Relaxed structures from a DFT study of one Rh atom on free-standing monolayer 1H-MoS2 with two S vacancies, one in each face and as close as they can be, at 4% biaxial tension

They can include metastable forms and reference structures, such as a clean host or a free molecule. Learned potentials proposed many of the starting structures, and made any amorphous part.

A slab (Mo27RhS52, net moment 3 μB), relaxed in r2SCAN+rVV10:
80
Lattice="14.8468 8.5718 0 -14.8468 8.5718 0 0 0 17" pbc="T T F"
S -4.96 2.886 6.975
S -1.646 2.855 6.967
S 1.644 2.855 6.967
S 4.957 2.886 6.975
S -6.609 5.744 6.974
S -3.302 5.742 6.971
S -0.001 5.707 6.993
S 3.3 5.742 6.971
S 6.606 5.744 6.974
S -9.925 5.753 6.993
S 9.923 5.753 6.993
S -11.572 8.604 6.966
S -8.245 8.594 6.971
S -4.95 8.595 6.974
S -1.651 8.585 6.974
S 1.649 8.585 6.974
S 4.948 8.595 6.974
S 8.242 8.594 6.971
S 11.57 8.604 6.966
S -3.303 11.449 6.971
S -0.001 11.442 6.975
S 3.301 11.449 6.971
S -6.591 11.457 6.974
S 6.588 11.457 6.974
S -1.632 14.326 6.966
S 1.63 14.326 6.966
Mo -1.72 1.015 8.502
Mo 1.717 1.015 8.503
Mo -6.61 3.839 8.491
Mo -3.305 3.841 8.486
Mo -0.001 3.791 8.513
Mo 3.302 3.841 8.486
Mo 6.608 3.839 8.491
Mo -11.585 6.711 8.513
Mo -8.254 6.698 8.495
Mo -4.952 6.69 8.492
Mo -1.655 6.682 8.495
Mo 1.652 6.682 8.495
Mo 4.95 6.69 8.492
Mo 8.252 6.698 8.495
Mo 11.582 6.712 8.513
Mo -9.89 9.547 8.486
Mo -6.599 9.55 8.492
Mo -3.299 9.546 8.492
Mo -0.001 9.535 8.491
Mo 3.297 9.546 8.492
Mo 6.596 9.55 8.492
Mo 9.887 9.547 8.486
Mo -4.941 12.405 8.495
Mo -1.656 12.397 8.486
Mo 1.654 12.397 8.486
Mo 4.939 12.405 8.495
Mo -0.001 15.183 8.502
Rh -0.001 0.023 10.034
S -1.666 2.848 10.027
S 1.663 2.849 10.027
S -4.96 2.886 9.999
S 4.957 2.886 9.999
S -9.913 5.746 10.011
S -6.606 5.742 10.011
S -3.305 5.737 10.012
S -0.001 5.722 10.011
S 3.303 5.737 10.012
S 6.603 5.742 10.011
S 9.911 5.746 10.011
S -11.569 8.624 10.027
S -8.248 8.6 10.012
S -4.95 8.595 10.009
S -1.651 8.588 10.011
S 1.649 8.588 10.011
S 4.948 8.595 10.009
S 8.245 8.6 10.012
S 11.566 8.624 10.027
S -3.297 11.449 10.012
S -0.001 11.441 9.999
S 3.295 11.449 10.012
S -6.594 11.456 10.011
S 6.591 11.456 10.011
S -1.616 14.313 10.027
S 1.613 14.313 10.027

A slab (Mo27RhS52, net moment 3 μB), relaxed in r2SCAN+rVV10:
80
Lattice="14.8468 8.5718 0 -14.8468 8.5718 0 0 0 17" pbc="T T F"
S -1.701 2.969 6.94
S 1.721 14.186 6.939
S -4.988 2.887 7.002
S 1.683 2.899 6.983
S 4.981 2.876 7.009
S -9.911 5.723 7.019
S -6.617 5.733 6.992
S 0 5.699 7.019
S 3.319 5.742 6.99
S 6.611 5.72 6.997
S 9.901 5.717 7.021
S -3.331 5.78 6.981
S 1.656 8.547 6.992
S -11.495 8.58 6.983
S -8.215 8.576 6.99
S -4.957 8.585 6.99
S -1.653 8.56 6.992
S 4.956 8.559 6.99
S 8.208 8.571 6.989
S 11.474 8.571 6.986
S -6.588 11.438 6.997
S -3.321 11.396 6.989
S 0.006 11.381 7.002
S 3.34 11.37 6.981
S 6.587 11.433 6.992
S -1.688 14.224 6.985
Mo 1.892 1.092 8.527
Mo -1.931 1.197 8.491
Mo -6.627 3.831 8.509
Mo -0.01 3.798 8.533
Mo 6.622 3.824 8.517
Mo -3.345 3.907 8.501
Mo 3.334 3.865 8.514
Mo -8.245 6.681 8.517
Mo -4.97 6.696 8.514
Mo -1.667 6.676 8.515
Mo 1.663 6.664 8.518
Mo 4.962 6.672 8.518
Mo 8.239 6.675 8.521
Mo 11.541 6.664 8.533
Mo -9.832 9.527 8.514
Mo -6.588 9.534 8.518
Mo -3.307 9.511 8.515
Mo 0.004 9.489 8.509
Mo 3.314 9.492 8.514
Mo 6.583 9.525 8.515
Mo 9.824 9.532 8.509
Mo -1.68 12.314 8.509
Mo 1.711 12.294 8.501
Mo -4.947 12.37 8.521
Mo 4.948 12.362 8.515
Mo 0.071 14.874 8.49
Mo 3.284 15.237 8.533
Rh 14.774 8.531 9.252
S -4.986 2.891 10.014
S 4.982 2.877 10.025
S -6.613 5.728 10.035
S -0.003 5.713 10.028
S 3.321 5.74 10.044
S 6.608 5.719 10.041
S 9.894 5.713 10.033
S -3.333 5.769 10.04
S -8.216 8.578 10.044
S -4.954 8.583 10.041
S -1.65 8.563 10.035
S 1.654 8.553 10.035
S 4.955 8.563 10.041
S 8.213 8.579 10.042
S 11.481 8.603 10.037
S -6.59 11.436 10.041
S -3.311 11.396 10.042
S 0.011 11.381 10.014
S 3.33 11.373 10.04
S 6.59 11.434 10.034
S -1.656 14.214 10.037
S 4.946 14.285 10.027
S 1.702 2.899 10.061
S -1.729 2.952 10.061
S -11.485 8.597 10.061
S 1.692 14.171 10.061
